Relaxed structures: Pnma SrRuO3(010) on Pm-3m ScPd3(100)

1 cell of SrRuO3(010) on 2 of ScPd3(100), with [001] along [011]; the film is strained by +1.4% and +0.7% in the plane and −1.2% along its normal. The learned potential PET-MAD placed the film on the substrate, for up to three pairs of terminations. DFT then relaxed up to 6 Å on each side of the interface, with the rest of the substrate held and the rest of the film rigid, and the same atoms of each slab alone.

The strained slab of Pnma SrRuO3(010) alone (18 O, 6 Ru and 6 Sr atoms), relaxed in r2SCAN+rVV10:
30
Lattice="3.9657 3.9657 0 -3.9657 3.9657 0 0 0 23.04" pbc="T T F"
O -0.264 2.18 6.593
O -2.147 4.262 6.592
Ru -2.233 2.338 6.858
Ru 1.66 2.265 6.858
O 1.614 4.271 7.021
O -0.273 6.35 7.02
Sr 3.606 4.306 8.634
Sr -0.309 4.358 8.634
O 1.498 1.958 8.749
O -1.927 2.501 8.749
O 1.516 4.254 10.42
O -0.257 6.448 10.42
Ru -2.25 2.266 10.678
Ru 1.732 2.283 10.678
O -0.258 2.071 10.918
O -2.04 4.256 10.918
Sr -0.157 0.215 12.601
O 1.929 2.507 12.601
Sr -0.183 4.155 12.601
O 1.491 6.035 12.601
O -0.258 2.042 14.318
O -2.01 4.256 14.318
Ru -2.241 2.274 14.54
Ru 1.724 2.274 14.54
O 1.493 4.257 14.763
O -0.259 6.471 14.763
Sr -0.36 0.366 16.479
O 1.52 2.04 16.479
O -2.008 2.478 16.479
Sr -0.334 4.358 16.479
